Relaxed structures from a DFT study of a neutral Al atom on Si's site in clean Si(001)-2×1, calculated in a cell of four dimers

They can include metastable forms and reference structures, such as a clean host or a free molecule. Learned potentials proposed many of the starting structures, and made any amorphous part.

A slab (AlH16Si111, net moment 1 μB), relaxed in r2SCAN+rVV10 with the first 32 atoms held:
128
Lattice="10.8716 0 0 0 10.8716 0 0 0 32.5" pbc="T T F"
H 3.276 0.558 6
H 8.711 0.558 6
H 4.878 2.16 6
H 10.314 2.16 6
H 0.558 3.276 6
H 5.994 3.276 6
H 2.16 4.878 6
H 7.596 4.878 6
H 3.276 5.994 6
H 8.711 5.994 6
H 4.878 7.596 6
H 10.314 7.596 6
H 0.558 8.711 6
H 5.994 8.711 6
H 2.16 10.314 6
H 7.596 10.314 6
Si 4.077 1.359 6.968
Si 9.513 1.359 6.968
Si 1.359 4.077 6.968
Si 6.795 4.077 6.968
Si 4.077 6.795 6.968
Si 9.513 6.795 6.968
Si 1.359 9.513 6.968
Si 6.795 9.513 6.968
Si 0 0 8.327
Si 5.436 0 8.327
Si 2.718 2.718 8.327
Si 8.154 2.718 8.327
Si 0 5.436 8.327
Si 5.436 5.436 8.327
Si 2.718 8.154 8.327
Si 8.154 8.154 8.327
Si 1.359 1.359 9.68
Si 6.795 1.359 9.687
Si 4.077 4.077 9.687
Si 9.512 4.077 9.681
Si 1.359 6.795 9.687
Si 6.795 6.795 9.681
Si 4.077 9.512 9.681
Si 9.513 9.513 9.687
Si 2.718 0 11.035
Si 8.154 0 11.047
Si 0 2.718 11.035
Si 5.436 2.717 11.047
Si 2.717 5.436 11.047
Si 8.153 5.436 11.036
Si 0 8.154 11.047
Si 5.436 8.153 11.036
Si 4.072 1.353 12.399
Si 9.518 1.364 12.399
Si 1.353 4.072 12.4
Si 6.8 4.081 12.4
Si 4.081 6.8 12.4
Si 9.508 6.79 12.4
Si 1.364 9.518 12.399
Si 6.79 9.508 12.4
Si 0.006 0.006 13.758
Si 2.707 2.707 13.757
Si 8.165 2.728 13.759
Si 5.439 5.439 13.757
Si 10.866 5.43 13.759
Si 8.145 8.145 13.758
Si 2.728 8.165 13.759
Si 5.43 10.866 13.759
Si 1.356 1.356 15.139
Si 6.799 1.361 15.093
Si 4.072 4.071 15.094
Si 9.516 4.08 15.142
Si 1.361 6.799 15.093
Si 6.791 6.791 15.133
Si 4.08 9.516 15.142
Si 9.512 9.512 15.096
Si 8.154 0 16.445
Si 5.436 2.716 16.441
Si 2.716 5.436 16.441
Si 0.001 8.153 16.445
Si 2.718 0.003 16.509
Si 0.003 2.718 16.509
Si 8.148 5.438 16.504
Si 5.438 8.148 16.504
Si 9.486 1.34 17.835
Si 4.104 1.383 17.836
Si 1.383 4.104 17.835
Si 6.765 4.057 17.832
Si 4.057 6.765 17.832
Si 9.527 6.821 17.832
Si 1.341 9.486 17.836
Si 6.822 9.527 17.832
Si 5.46 0.008 19.186
Si 8.099 2.681 19.19
Si 2.783 2.784 19.191
Si 5.413 5.413 19.203
Si 0.008 5.459 19.186
Si 2.681 8.098 19.191
Si 8.197 8.198 19.205
Si 10.849 10.849 19.186
Si 1.383 1.384 20.415
Si 9.481 4.076 20.455
Si 6.806 6.807 20.467
Si 4.077 9.481 20.456
Si 6.77 1.34 20.63
Si 1.341 6.769 20.63
Si 4.101 4.101 20.679
Si 9.53 9.53 20.653
Si 2.719 0.007 21.75
Si 0.006 2.718 21.752
Si 8.108 5.408 21.822
Si 5.408 8.109 21.823
Si 8.16 0.026 22.031
Si 0.027 8.16 22.031
Si 5.449 2.693 22.053
Si 2.693 5.449 22.055
Si 3.92 1.361 23.292
Si 9.536 1.5 23.289
Si 1.362 3.918 23.293
Si 6.947 3.991 23.342
Si 9.441 6.779 23.29
Si 3.989 6.949 23.344
Si 6.781 9.439 23.292
Si 1.5 9.539 23.287
Si 0.71 0.712 24.012
Si 10.168 4.687 24.033
Si 4.69 10.168 24.034
Al 5.978 5.979 24.252
Si 7.705 7.702 24.55
Si 2.281 2.279 24.759
Si 8.625 3.107 24.762
Si 3.106 8.629 24.762

A slab (AlH16Si111, net moment 1 μB), relaxed in r2SCAN+rVV10 with the first 32 atoms held:
128
Lattice="10.8716 0 0 0 10.8716 0 0 0 32.5" pbc="T T F"
H 3.276 0.558 6
H 8.711 0.558 6
H 4.878 2.16 6
H 10.314 2.16 6
H 0.558 3.276 6
H 5.994 3.276 6
H 2.16 4.878 6
H 7.596 4.878 6
H 3.276 5.994 6
H 8.711 5.994 6
H 4.878 7.596 6
H 10.314 7.596 6
H 0.558 8.711 6
H 5.994 8.711 6
H 2.16 10.314 6
H 7.596 10.314 6
Si 4.077 1.359 6.968
Si 9.513 1.359 6.968
Si 1.359 4.077 6.968
Si 6.795 4.077 6.968
Si 4.077 6.795 6.968
Si 9.513 6.795 6.968
Si 1.359 9.513 6.968
Si 6.795 9.513 6.968
Si 0 0 8.327
Si 5.436 0 8.327
Si 2.718 2.718 8.327
Si 8.154 2.718 8.327
Si 0 5.436 8.327
Si 5.436 5.436 8.327
Si 2.718 8.154 8.327
Si 8.154 8.154 8.327
Si 1.359 1.359 9.68
Si 6.795 1.359 9.686
Si 4.077 4.077 9.687
Si 9.512 4.077 9.681
Si 1.359 6.795 9.686
Si 6.795 6.795 9.681
Si 4.077 9.513 9.681
Si 9.513 9.513 9.687
Si 2.718 0 11.035
Si 8.154 0.001 11.047
Si 0 2.718 11.035
Si 5.436 2.717 11.047
Si 2.717 5.436 11.047
Si 8.153 5.436 11.036
Si 0.001 8.154 11.047
Si 5.436 8.153 11.036
Si 4.072 1.354 12.399
Si 9.517 1.365 12.4
Si 1.354 4.072 12.399
Si 6.799 4.08 12.399
Si 4.08 6.799 12.399
Si 9.509 6.791 12.4
Si 1.365 9.517 12.4
Si 6.791 9.509 12.4
Si 0.01 0.011 13.757
Si 2.712 2.712 13.758
Si 8.159 2.724 13.76
Si 5.442 5.442 13.756
Si 10.862 5.426 13.758
Si 2.724 8.159 13.76
Si 8.15 8.15 13.758
Si 5.426 10.862 13.758
Si 1.362 1.362 15.138
Si 6.791 1.356 15.094
Si 4.078 4.078 15.097
Si 9.51 4.076 15.141
Si 1.357 6.791 15.094
Si 6.796 6.796 15.131
Si 4.076 9.51 15.141
Si 9.518 9.518 15.095
Si 8.154 0.002 16.443
Si 5.436 2.716 16.447
Si 2.717 5.436 16.447
Si 0.002 8.154 16.443
Si 2.718 0.001 16.507
Si 0.001 2.718 16.507
Si 8.149 5.44 16.503
Si 5.44 8.149 16.503
Si 9.487 1.34 17.834
Si 4.103 1.378 17.839
Si 1.378 4.103 17.839
Si 6.77 4.059 17.834
Si 4.059 6.77 17.834
Si 9.526 6.826 17.828
Si 1.34 9.487 17.833
Si 6.825 9.527 17.828
Si 5.489 0.027 19.185
Si 2.743 2.743 19.195
Si 8.131 2.707 19.192
Si 5.392 5.393 19.201
Si 0.027 5.489 19.185
Si 2.707 8.132 19.192
Si 8.177 8.177 19.205
Si 10.815 10.815 19.183
Si 1.336 1.335 20.424
Si 9.513 4.111 20.465
Si 6.782 6.78 20.466
Si 4.111 9.512 20.465
Si 6.819 1.361 20.624
Si 1.36 6.819 20.624
Si 4.066 4.066 20.658
Si 9.5 9.501 20.664
Si 2.716 -0.001 21.763
Si 0 2.715 21.762
Si 8.161 5.47 21.828
Si 5.471 8.159 21.827
Si 5.436 2.679 22.017
Si 2.678 5.437 22.017
Si 8.156 0.02 22.051
Si 0.02 8.157 22.052
Si 4.076 1.211 23.294
Si 9.69 1.338 23.311
Si 1.21 4.077 23.294
Si 6.863 4.055 23.299
Si 9.511 6.713 23.324
Si 4.052 6.865 23.299
Si 6.712 9.512 23.325
Si 1.336 9.691 23.312
Si 2.024 2.025 24.03
Si 8.955 3.408 24.009
Si 3.406 8.957 24.009
Al 6.149 6.151 24.242
Si 7.847 7.848 24.525
Si 10.456 5.028 24.735
Si 5.027 10.457 24.736
Si 0.453 0.455 24.778

A slab (AlH16Si111, net moment 1 μB), relaxed in r2SCAN+rVV10 with the first 32 atoms held:
128
Lattice="10.8716 0 0 0 10.8716 0 0 0 32.5" pbc="T T F"
H 3.276 0.558 6
H 8.711 0.558 6
H 4.878 2.16 6
H 10.314 2.16 6
H 0.558 3.276 6
H 5.994 3.276 6
H 2.16 4.878 6
H 7.596 4.878 6
H 3.276 5.994 6
H 8.711 5.994 6
H 4.878 7.596 6
H 10.314 7.596 6
H 0.558 8.711 6
H 5.994 8.711 6
H 2.16 10.314 6
H 7.596 10.314 6
Si 4.077 1.359 6.968
Si 9.513 1.359 6.968
Si 1.359 4.077 6.968
Si 6.795 4.077 6.968
Si 4.077 6.795 6.968
Si 9.513 6.795 6.968
Si 1.359 9.513 6.968
Si 6.795 9.513 6.968
Si 0 0 8.327
Si 5.436 0 8.327
Si 2.718 2.718 8.327
Si 8.154 2.718 8.327
Si 0 5.436 8.327
Si 5.436 5.436 8.327
Si 2.718 8.154 8.327
Si 8.154 8.154 8.327
Si 1.359 1.359 9.68
Si 6.794 1.359 9.687
Si 4.077 4.076 9.687
Si 9.512 4.078 9.681
Si 1.359 6.795 9.687
Si 6.796 6.795 9.681
Si 4.076 9.513 9.68
Si 9.513 9.512 9.687
Si 2.717 0 11.036
Si 8.154 0 11.046
Si 0 2.719 11.034
Si 5.435 2.717 11.048
Si 2.719 5.436 11.046
Si 8.153 5.436 11.038
Si 0 8.153 11.049
Si 5.436 8.155 11.033
Si 4.071 1.353 12.401
Si 9.518 1.364 12.397
Si 1.354 4.072 12.398
Si 6.797 4.081 12.401
Si 4.084 6.8 12.397
Si 9.509 6.79 12.403
Si 1.364 9.517 12.402
Si 6.79 9.509 12.398
Si 0.004 0.007 13.759
Si 2.705 2.708 13.758
Si 8.165 2.727 13.756
Si 5.439 5.442 13.758
Si 10.87 5.43 13.76
Si 8.142 8.146 13.758
Si 2.731 8.162 13.757
Si 5.431 10.865 13.759
Si 1.353 1.357 15.141
Si 6.798 1.363 15.092
Si 4.066 4.078 15.093
Si 9.516 4.078 15.137
Si 1.368 6.798 15.095
Si 6.794 6.789 15.138
Si 4.083 9.511 15.14
Si 9.505 9.514 15.095
Si 8.148 0.002 16.45
Si 5.439 2.729 16.432
Si 0.001 8.156 16.434
Si 2.72 -0.001 16.501
Si 10.866 2.717 16.512
Si 2.711 5.432 16.457
Si 8.161 5.438 16.505
Si 5.437 8.143 16.51
Si 9.478 1.343 17.845
Si 4.106 1.39 17.813
Si 1.364 4.101 17.848
Si 6.776 4.058 17.827
Si 4.062 6.759 17.846
Si 9.551 6.817 17.83
Si 1.335 9.488 17.824
Si 6.823 9.521 17.836
Si 5.457 0.025 19.166
Si 8.093 2.685 19.206
Si 2.774 2.77 19.175
Si 5.438 5.408 19.21
Si 10.87 5.454 19.224
Si 2.657 8.093 19.181
Si 8.223 8.19 19.193
Si 10.846 10.849 19.183
Si 1.366 1.389 20.42
Si 4.033 9.517 20.402
Si 9.42 4.111 20.5
Si 6.834 6.821 20.466
Si 6.765 1.335 20.635
Si 4.109 4.072 20.641
Si 1.356 6.763 20.665
Si 9.552 9.517 20.653
Si 0.004 2.771 21.738
Si 5.431 8.2 21.712
Si 2.669 10.852 21.764
Si 8.103 5.471 21.932
Si 8.167 0.006 22.016
Si 5.385 2.645 22.039
Si 2.781 5.443 22.042
Si 0.033 8.155 22.073
Si 9.674 1.381 23.231
Si 4.203 6.927 23.247
Si 3.875 1.334 23.28
Si 1.401 3.95 23.258
Si 1.586 9.408 23.345
Si 6.778 9.42 23.254
Si 9.404 6.869 23.373
Al 6.825 3.885 23.552
Si 0.856 0.619 24.004
Si 4.708 10.167 24.017
Si 10.306 4.852 24.083
Si 6.218 6.107 24.121
Si 8.861 3.119 24.564
Si 7.7 7.809 24.718
Si 2.29 2.299 24.763
Si 3.249 8.503 24.765

A slab (AlH16Si111, net moment 1 μB), relaxed in r2SCAN+rVV10 with the first 32 atoms held:
128
Lattice="10.8716 0 0 0 10.8716 0 0 0 32.5" pbc="T T F"
H 3.276 0.558 6
H 8.711 0.558 6
H 4.878 2.16 6
H 10.314 2.16 6
H 0.558 3.276 6
H 5.994 3.276 6
H 2.16 4.878 6
H 7.596 4.878 6
H 3.276 5.994 6
H 8.711 5.994 6
H 4.878 7.596 6
H 10.314 7.596 6
H 0.558 8.711 6
H 5.994 8.711 6
H 2.16 10.314 6
H 7.596 10.314 6
Si 4.077 1.359 6.968
Si 9.513 1.359 6.968
Si 1.359 4.077 6.968
Si 6.795 4.077 6.968
Si 4.077 6.795 6.968
Si 9.513 6.795 6.968
Si 1.359 9.513 6.968
Si 6.795 9.513 6.968
Si 0 0 8.327
Si 5.436 0 8.327
Si 2.718 2.718 8.327
Si 8.154 2.718 8.327
Si 0 5.436 8.327
Si 5.436 5.436 8.327
Si 2.718 8.154 8.327
Si 8.154 8.154 8.327
Si 1.359 1.358 9.68
Si 6.794 1.359 9.687
Si 4.077 4.077 9.687
Si 9.513 4.078 9.681
Si 1.359 6.795 9.687
Si 6.795 6.794 9.681
Si 4.077 9.513 9.68
Si 9.513 9.513 9.687
Si 2.718 -0.001 11.036
Si 8.154 0.001 11.046
Si 0.001 2.718 11.033
Si 5.435 2.717 11.048
Si 2.718 5.436 11.046
Si 8.154 5.435 11.038
Si 0 8.154 11.049
Si 5.437 8.154 11.034
Si 4.071 1.353 12.401
Si 9.518 1.366 12.397
Si 1.355 4.072 12.398
Si 6.798 4.08 12.401
Si 4.082 6.801 12.397
Si 9.508 6.791 12.403
Si 1.364 9.518 12.402
Si 6.79 9.508 12.398
Si 0.008 0.013 13.757
Si 2.711 2.713 13.759
Si 8.16 2.721 13.758
Si 5.445 5.447 13.756
Si 10.864 5.424 13.758
Si 2.725 8.158 13.759
Si 8.148 8.152 13.76
Si 5.426 10.859 13.758
Si 6.796 1.348 15.093
Si 1.357 1.366 15.14
Si 4.08 4.08 15.092
Si 9.507 4.076 15.138
Si 1.361 6.787 15.095
Si 6.795 6.799 15.137
Si 4.075 9.507 15.141
Si 9.516 9.521 15.095
Si 5.446 2.721 16.432
Si 2.72 5.43 16.45
Si 0.002 8.154 16.434
Si 2.717 0.003 16.501
Si 10.861 2.72 16.51
Si 8.155 5.443 16.505
Si 5.434 8.148 16.512
Si 8.15 10.865 16.457
Si 9.476 1.344 17.845
Si 4.108 1.389 17.814
Si 1.367 4.105 17.836
Si 6.776 4.058 17.827
Si 4.061 6.76 17.844
Si 9.535 6.833 17.83
Si 1.334 9.489 17.824
Si 6.819 9.518 17.848
Si 5.488 0.057 19.174
Si 2.742 2.74 19.167
Si 8.127 2.72 19.209
Si 5.403 5.376 19.206
Si 0.037 5.505 19.194
Si 2.694 8.129 19.183
Si 8.172 8.152 19.224
Si 10.811 10.811 19.18
Si 1.363 1.315 20.403
Si 4.108 9.519 20.419
Si 9.538 4.116 20.467
Si 6.829 6.701 20.5
Si 6.79 1.392 20.641
Si 4.051 4.049 20.635
Si 1.363 6.834 20.654
Si 9.482 9.51 20.665
Si 0.045 2.711 21.713
Si 5.489 8.157 21.737
Si 2.7 10.822 21.764
Si 8.189 5.383 21.934
Si 8.16 0.063 22.04
Si 5.362 2.669 22.038
Si 2.724 5.451 22.018
Si 0.002 8.188 22.074
Si 9.644 1.482 23.247
Si 4.099 6.959 23.234
Si 4.051 1.16 23.278
Si 1.266 4.06 23.254
Si 6.667 9.555 23.256
Si 1.257 9.741 23.347
Si 9.583 6.69 23.373
Al 6.597 4.111 23.553
Si 2.012 1.991 24.017
Si 3.341 9.017 24.006
Si 8.814 3.492 24.123
Si 7.567 7.591 24.087
Si 5.836 6.147 24.569
Si 10.517 4.976 24.707
Si 0.349 0.531 24.766
Si 5.024 10.452 24.763

A slab (AlH16Si111, net moment 1 μB), relaxed in r2SCAN+rVV10 with the first 32 atoms held:
128
Lattice="10.8716 0 0 0 10.8716 0 0 0 32.5" pbc="T T F"
H 3.276 0.558 6
H 8.711 0.558 6
H 4.878 2.16 6
H 10.314 2.16 6
H 0.558 3.276 6
H 5.994 3.276 6
H 2.16 4.878 6
H 7.596 4.878 6
H 3.276 5.994 6
H 8.711 5.994 6
H 4.878 7.596 6
H 10.314 7.596 6
H 0.558 8.711 6
H 5.994 8.711 6
H 2.16 10.314 6
H 7.596 10.314 6
Si 4.077 1.359 6.968
Si 9.513 1.359 6.968
Si 1.359 4.077 6.968
Si 6.795 4.077 6.968
Si 4.077 6.795 6.968
Si 9.513 6.795 6.968
Si 1.359 9.513 6.968
Si 6.795 9.513 6.968
Si 0 0 8.327
Si 5.436 0 8.327
Si 2.718 2.718 8.327
Si 8.154 2.718 8.327
Si 0 5.436 8.327
Si 5.436 5.436 8.327
Si 2.718 8.154 8.327
Si 8.154 8.154 8.327
Si 1.359 1.359 9.681
Si 6.795 1.358 9.686
Si 4.076 4.078 9.686
Si 9.512 4.077 9.681
Si 1.359 6.795 9.686
Si 6.795 6.795 9.681
Si 4.076 9.513 9.681
Si 9.513 9.513 9.687
Si 2.718 0.001 11.038
Si 8.153 0 11.047
Si 0 2.717 11.037
Si 5.436 2.718 11.043
Si 2.718 5.436 11.047
Si 8.153 5.435 11.037
Si 0 8.153 11.046
Si 5.436 8.154 11.036
Si 4.075 1.357 12.398
Si 9.517 1.363 12.401
Si 1.354 4.073 12.4
Si 6.797 4.079 12.398
Si 4.082 6.799 12.4
Si 9.509 6.79 12.4
Si 1.363 9.516 12.4
Si 6.789 9.508 12.4
Si 0.003 0.003 13.76
Si 2.712 2.711 13.756
Si 8.161 2.727 13.758
Si 5.439 5.438 13.757
Si 10.867 5.431 13.759
Si 8.143 8.144 13.758
Si 2.728 8.163 13.759
Si 5.432 10.87 13.757
Si 1.36 1.356 15.131
Si 6.8 1.361 15.099
Si 4.071 4.078 15.101
Si 9.513 4.08 15.136
Si 1.363 6.797 15.097
Si 6.793 6.787 15.134
Si 4.08 9.52 15.135
Si 9.506 9.508 15.099
Si 5.436 2.719 16.444
Si -0.001 8.151 16.446
Si 2.717 0.002 16.505
Si 0.003 2.716 16.492
Si 2.714 5.44 16.456
Si 8.153 5.435 16.509
Si 5.438 8.154 16.492
Si 8.154 10.87 16.455
Si 9.507 1.339 17.83
Si 4.098 1.384 17.832
Si 1.371 4.09 17.834
Si 6.773 4.053 17.836
Si 4.06 6.789 17.831
Si 9.538 6.814 17.841
Si 1.331 9.492 17.833
Si 6.814 9.52 17.833
Si 5.457 0.018 19.179
Si 8.112 2.653 19.181
Si 2.77 2.778 19.188
Si 0.014 5.443 19.207
Si 5.409 5.423 19.182
Si 2.662 8.117 19.196
Si 8.213 8.202 19.203
Si 10.856 10.85 19.206
Si 6.821 6.802 20.445
Si 1.394 1.375 20.455
Si 9.461 4.064 20.467
Si 4.046 9.517 20.454
Si 6.789 1.321 20.609
Si 4.093 4.107 20.626
Si 1.337 6.778 20.651
Si 9.538 9.529 20.676
Si 5.435 8.16 21.743
Si 2.705 0.015 21.85
Si 10.864 2.698 21.771
Si 8.144 5.451 21.843
Si 2.752 5.456 22.008
Si 8.12 10.869 22.024
Al 5.489 2.747 22.098
Si 0 8.131 22.055
Si 1.319 4.031 23.247
Si 9.464 1.493 23.29
Si 4.154 6.896 23.278
Si 9.358 6.851 23.342
Si 1.527 9.404 23.328
Si 6.76 9.382 23.288
Si 4.011 1.319 23.405
Si 7.017 4.074 23.461
Si 0.529 0.495 24.047
Si 10.151 4.788 24.076
Si 6.237 6.149 24.088
Si 4.683 10.091 24.097
Si 2.094 2.147 24.413
Si 8.699 3.155 24.847
Si 7.727 7.807 24.788
Si 3.165 8.464 24.776

A slab (AlH16Si111, net moment 1 μB), relaxed in r2SCAN+rVV10 with the first 32 atoms held:
128
Lattice="10.8716 0 0 0 10.8716 0 0 0 32.5" pbc="T T F"
H 3.276 0.558 6
H 8.711 0.558 6
H 4.878 2.16 6
H 10.314 2.16 6
H 0.558 3.276 6
H 5.994 3.276 6
H 2.16 4.878 6
H 7.596 4.878 6
H 3.276 5.994 6
H 8.711 5.994 6
H 4.878 7.596 6
H 10.314 7.596 6
H 0.558 8.711 6
H 5.994 8.711 6
H 2.16 10.314 6
H 7.596 10.314 6
Si 4.077 1.359 6.968
Si 9.513 1.359 6.968
Si 1.359 4.077 6.968
Si 6.795 4.077 6.968
Si 4.077 6.795 6.968
Si 9.513 6.795 6.968
Si 1.359 9.513 6.968
Si 6.795 9.513 6.968
Si 0 0 8.327
Si 5.436 0 8.327
Si 2.718 2.718 8.327
Si 8.154 2.718 8.327
Si 0 5.436 8.327
Si 5.436 5.436 8.327
Si 2.718 8.154 8.327
Si 8.154 8.154 8.327
Si 1.359 1.358 9.681
Si 6.795 1.359 9.686
Si 4.076 4.077 9.686
Si 9.513 4.077 9.681
Si 1.359 6.795 9.687
Si 6.794 6.794 9.681
Si 4.077 9.513 9.681
Si 9.513 9.513 9.686
Si 2.719 0 11.038
Si 8.154 0 11.047
Si 0 2.718 11.036
Si 5.436 2.718 11.043
Si 2.718 5.436 11.047
Si 8.153 5.435 11.037
Si 0 8.154 11.047
Si 5.435 8.154 11.037
Si 4.075 1.357 12.398
Si 9.517 1.364 12.4
Si 1.355 4.072 12.4
Si 6.797 4.079 12.398
Si 4.08 6.799 12.4
Si 9.508 6.791 12.4
Si 1.363 9.516 12.401
Si 6.791 9.508 12.4
Si 0.009 0.011 13.759
Si 2.717 2.714 13.757
Si 8.156 2.721 13.757
Si 5.444 5.444 13.758
Si 10.862 5.425 13.758
Si 8.149 8.149 13.759
Si 2.721 8.157 13.76
Si 5.429 10.865 13.757
Si 1.367 1.362 15.135
Si 6.796 1.353 15.101
Si 4.078 4.082 15.099
Si 9.505 4.075 15.134
Si 1.354 6.788 15.099
Si 6.797 6.795 15.136
Si 4.074 9.514 15.131
Si 9.515 9.517 15.097
Si 5.437 2.718 16.444
Si 10.869 8.153 16.446
Si 2.72 -0.001 16.505
Si 0 2.72 16.492
Si 2.717 5.437 16.456
Si 8.152 5.435 16.508
Si 5.433 8.157 16.493
Si 8.158 10.868 16.457
Si 9.507 1.342 17.832
Si 4.102 1.38 17.831
Si 1.366 4.096 17.834
Si 6.771 4.055 17.835
Si 4.057 6.789 17.831
Si 9.532 6.82 17.84
Si 1.338 9.485 17.833
Si 6.808 9.524 17.834
Si 5.496 0.052 19.188
Si 2.737 2.739 19.178
Si 8.14 2.69 19.183
Si 5.372 5.393 19.18
Si 0.047 5.495 19.202
Si 2.696 8.139 19.207
Si 8.162 8.167 19.207
Si 10.835 10.815 19.197
Si 9.519 4.105 20.445
Si 1.364 1.328 20.454
Si 6.782 6.742 20.466
Si 4.092 9.549 20.456
Si 6.825 1.374 20.627
Si 4.039 4.071 20.609
Si 1.374 6.82 20.676
Si 9.497 9.49 20.651
Si 0.006 2.718 21.741
Si 8.167 5.427 21.846
Si 5.417 8.144 21.769
Si 2.732 10.861 21.851
Si 8.173 0.033 22.009
Si 2.715 5.403 22.023
Al 5.464 2.77 22.099
Si 10.85 8.154 22.057
Si 6.749 9.469 23.249
Si 9.611 1.439 23.274
Si 1.232 4.038 23.285
Si 9.572 6.637 23.345
Si 4.206 6.752 23.288
Si 1.252 9.683 23.329
Si 4.043 1.287 23.41
Si 6.787 4.301 23.463
Si 1.942 1.961 24.095
Si 8.863 3.521 24.087
Si 7.507 7.428 24.076
Si 3.218 8.693 24.05
Si 4.875 10.25 24.43
Si 0.309 0.45 24.772
Si 10.528 5.003 24.786
Si 5.866 5.982 24.848

A slab (AlH16Si111, net moment 1 μB), relaxed in r2SCAN+rVV10 with the first 32 atoms held:
128
Lattice="10.8716 0 0 0 10.8716 0 0 0 32.5" pbc="T T F"
H 3.276 0.558 6
H 8.711 0.558 6
H 4.878 2.16 6
H 10.314 2.16 6
H 0.558 3.276 6
H 5.994 3.276 6
H 2.16 4.878 6
H 7.596 4.878 6
H 3.276 5.994 6
H 8.711 5.994 6
H 4.878 7.596 6
H 10.314 7.596 6
H 0.558 8.711 6
H 5.994 8.711 6
H 2.16 10.314 6
H 7.596 10.314 6
Si 4.077 1.359 6.968
Si 9.513 1.359 6.968
Si 1.359 4.077 6.968
Si 6.795 4.077 6.968
Si 4.077 6.795 6.968
Si 9.513 6.795 6.968
Si 1.359 9.513 6.968
Si 6.795 9.513 6.968
Si 0 0 8.327
Si 5.436 0 8.327
Si 2.718 2.718 8.327
Si 8.154 2.718 8.327
Si 0 5.436 8.327
Si 5.436 5.436 8.327
Si 2.718 8.154 8.327
Si 8.154 8.154 8.327
Si 1.359 1.359 9.68
Si 6.795 1.359 9.687
Si 4.077 4.076 9.687
Si 9.512 4.077 9.681
Si 1.359 6.795 9.687
Si 6.795 6.795 9.68
Si 4.076 9.513 9.68
Si 9.513 9.512 9.687
Si 2.718 0 11.036
Si 8.154 0 11.047
Si 0 2.717 11.033
Si 5.436 2.718 11.05
Si 2.718 5.435 11.047
Si 8.152 5.437 11.036
Si 0.001 8.153 11.05
Si 5.435 8.154 11.033
Si 4.071 1.353 12.401
Si 9.519 1.364 12.398
Si 1.353 4.07 12.398
Si 6.799 4.084 12.402
Si 4.083 6.8 12.397
Si 9.507 6.789 12.402
Si 1.365 9.518 12.402
Si 6.789 9.507 12.397
Si 0.006 0.007 13.759
Si 2.706 2.708 13.759
Si 8.168 2.731 13.756
Si 5.437 5.444 13.76
Si 10.866 5.426 13.758
Si 8.141 8.144 13.757
Si 2.731 8.162 13.758
Si 5.431 10.865 13.758
Si 1.355 1.358 15.143
Si 6.797 1.369 15.086
Si 4.064 4.079 15.095
Si 9.519 4.076 15.145
Si 1.363 6.794 15.088
Si 6.794 6.79 15.141
Si 4.085 9.509 15.141
Si 9.506 9.513 15.091
Si 8.153 0.013 16.437
Si 5.439 2.729 16.432
Si 10.866 8.145 16.429
Si 0.003 2.717 16.523
Si 2.706 5.435 16.454
Si 8.155 5.433 16.51
Si 5.441 8.148 16.515
Si 2.721 10.869 16.502
Si 9.481 1.338 17.845
Si 4.107 1.391 17.815
Si 6.771 4.053 17.836
Si 4.06 6.755 17.838
Si 9.542 6.814 17.833
Si 1.332 9.476 17.812
Si 6.833 9.541 17.826
Si 1.373 4.105 17.862
Si 5.463 0.031 19.168
Si 8.106 2.689 19.21
Si 2.785 2.765 19.191
Si 5.437 5.421 19.209
Si 10.852 5.445 19.23
Si 2.662 8.095 19.172
Si 8.214 8.204 19.182
Si 10.852 10.83 19.176
Si 1.364 1.372 20.41
Si 6.823 6.846 20.444
Si 4.023 9.536 20.396
Si 9.426 4.093 20.524
Si 6.788 1.328 20.643
Si 1.354 6.758 20.642
Si 4.124 4.077 20.664
Si 9.553 9.507 20.655
Si 10.87 2.716 21.715
Si 5.396 8.19 21.677
Si 2.7 0.017 21.751
Si 8.191 0.001 22.029
Si 2.724 5.411 22.032
Si 5.429 2.65 22.075
Al 8.089 5.545 22.059
Si 0.088 8.18 22.061
Si 1.344 3.903 23.242
Si 4.151 6.9 23.194
Si 6.762 9.406 23.217
Si 3.905 1.329 23.305
Si 9.604 1.451 23.271
Si 1.613 9.47 23.318
Si 6.884 3.807 23.538
Si 9.679 6.897 23.571
Si 0.787 0.651 24.024
Si 6.09 5.855 24.021
Si 4.713 10.134 24.035
Si 10.209 4.764 24.08
Si 7.636 7.56 24.382
Si 2.275 2.291 24.751
Si 8.72 3.069 24.792
Si 3.238 8.482 24.753
